Relaxed surfaces of AlNi2Te (P4/nmm)

Miller indices refer to the conventional cell with roughly a = 3.9 Å, c = 8.9 Å. A slab's termination, or an adsorbate's site, needn't be the most stable one. Unless it was free, the lattice is the bulk crystal's, which may come from another functional.

A (001) slab (4 Al, 8 Ni and 4 Te atoms, net moment 1.6 μB), relaxed in r2SCAN+rVV10:
16
Lattice="3.9193 0 0 0 3.9193 0 0 0 29.1399" pbc="T T F"
Te 0.98 0.98 7.09
Ni 2.939 0.98 8.701
Ni 0.98 2.939 8.701
Al 2.939 2.939 10.119
Al 0.98 0.98 10.188
Ni 2.939 0.98 11.6
Ni 0.98 2.939 11.6
Te 2.939 2.939 13.211
Te 0.98 0.98 15.929
Ni 2.939 0.98 17.54
Ni 0.98 2.939 17.54
Al 0.98 0.98 19.021
Al 2.939 2.939 18.952
Ni 2.939 0.98 20.439
Ni 0.98 2.939 20.439
Te 2.939 2.939 22.05
